Relaxed structures from a DFT study of the aqueous cleavage of the B-O bond of B(OH)2-OSi(OH)3 (a cluster model of borosilicate glass) by NH2O⁻; 3 further explicit waters

They can include metastable forms and fragments. Learned potentials proposed many of the starting structures.

The reactants' complex (1 B, 13 H, 1 N, 10 O and 1 Si atoms, charge -1, singlet), relaxed in B3LYP-D4 in a continuum of water:
26
pbc="F F F"
O -0.297 -1.522 1.495
Si 0.408 -0.231 0.739
O 1.984 -0.205 1.195
O 0.162 -0.244 -0.834
O -0.307 1.111 1.436
B -1.418 1.25 2.227
O -2.099 0.176 2.744
O -1.903 2.496 2.545
O -0.962 -2.461 -1.693
N -1.245 -3.137 -0.468
O 1.972 0.676 -2.498
O -1.826 1.381 -1.63
O 3.663 1.192 -0.436
H -0.678 -2.199 0.846
H 2.613 0.329 0.646
H -0.523 -1.601 -1.408
H -1.663 -0.657 2.46
H -1.382 3.209 2.146
H -0.807 -4.061 -0.542
H -2.256 -3.302 -0.455
H 1.252 0.329 -1.883
H 1.585 1.452 -2.929
H -1.968 1.991 -0.892
H -1.088 0.785 -1.321
H 3.673 2.14 -0.236
H 3.11 1.104 -1.256

The products' complex (1 B, 13 H, 1 N, 10 O and 1 Si atoms, charge -1, singlet), relaxed in B3LYP-D4 in a continuum of water:
26
pbc="F F F"
O 2.291 -0.512 0.836
Si 1.594 0.982 0.815
O 2.951 1.933 1.014
O 0.728 1.235 2.214
O 0.736 1.293 -0.485
B -1.042 -1.49 -0.475
O -2.032 -0.904 -1.219
O -1.001 -1.401 0.875
O -0.093 -2.238 -1.162
N 1.04 -2.667 -0.395
O -1.628 2.328 -0.369
O 1.136 0.002 -2.747
O -2.05 0.866 1.829
H 1.806 -1.277 0.42
H 0.77 -0.873 -2.541
H -0.241 1.096 2.166
H -1.907 -1.002 -2.175
H -1.553 -0.671 1.252
H 1.661 -3.074 -1.101
H 0.719 -3.455 0.179
H 2.789 2.881 1.113
H -2.115 1.954 -1.118
H 1.01 0.508 -1.886
H -2.06 1.466 1.031
H -2.822 1.091 2.368
H -0.69 1.929 -0.439

An intermediate (1 B, 13 H, 1 N, 10 O and 1 Si atoms, charge -1, singlet), relaxed in B3LYP-D4 in a continuum of water:
26
pbc="F F F"
O 0.918 1.627 -1.398
Si -0.415 0.674 -1.268
O -0.553 -0.122 -2.694
O -1.776 1.555 -1.069
O -0.242 -0.374 -0.032
B -0.66 -0.35 1.383
O -0.018 -1.484 2.034
O -0.269 0.967 1.942
O -2.13 -0.565 1.556
N -2.942 0.523 1.106
O 1.965 2.117 1.072
O 1.909 -2.014 -0.567
O 1.652 -1.634 -3.266
H 1.366 1.861 -0.545
H 0.238 -0.642 -2.985
H -2.307 1.244 -0.256
H -0.294 -1.552 2.958
H -0.515 1.046 2.874
H -3.071 1.152 1.907
H -3.861 0.108 0.931
H 2.72 1.538 1.253
H 1.183 1.668 1.501
H 1.725 -2.919 -0.271
H 1.125 -1.486 -0.279
H 2.402 -1.099 -3.569
H 1.849 -1.839 -2.317

A reactant or product on its own (8 H, 1 N and 4 O atoms, charge -1, singlet), relaxed in B3LYP-D4 in a continuum of water:
13
pbc="F F F"
N 0.865 -0.744 -0.502
O 0.526 0.165 0.552
O -1.456 -2.175 -0.736
O -1.987 0.043 1.042
O 1.522 2.473 0.01
H 1.125 -0.184 -1.323
H 1.732 -1.22 -0.228
H -1.948 -1.565 -0.151
H -0.545 -1.741 -0.736
H -0.978 0.113 0.828
H -2.397 0.787 0.577
H 1.143 1.549 0.249
H 2.399 2.5 0.418

A reactant or product on its own (1 B, 4 H, 1 N and 3 O atoms, singlet), relaxed in B3LYP-D4 in a continuum of water:
9
pbc="F F F"
N -0.18 -0.602 -1.339
O -0.147 -0.733 0.093
B 0.127 0.461 0.743
O 0.184 0.465 2.108
O 0.339 1.623 0.065
H 0.499 -1.291 -1.676
H -1.101 -0.96 -1.609
H 0.017 -0.403 2.505
H 0.261 1.44 -0.891
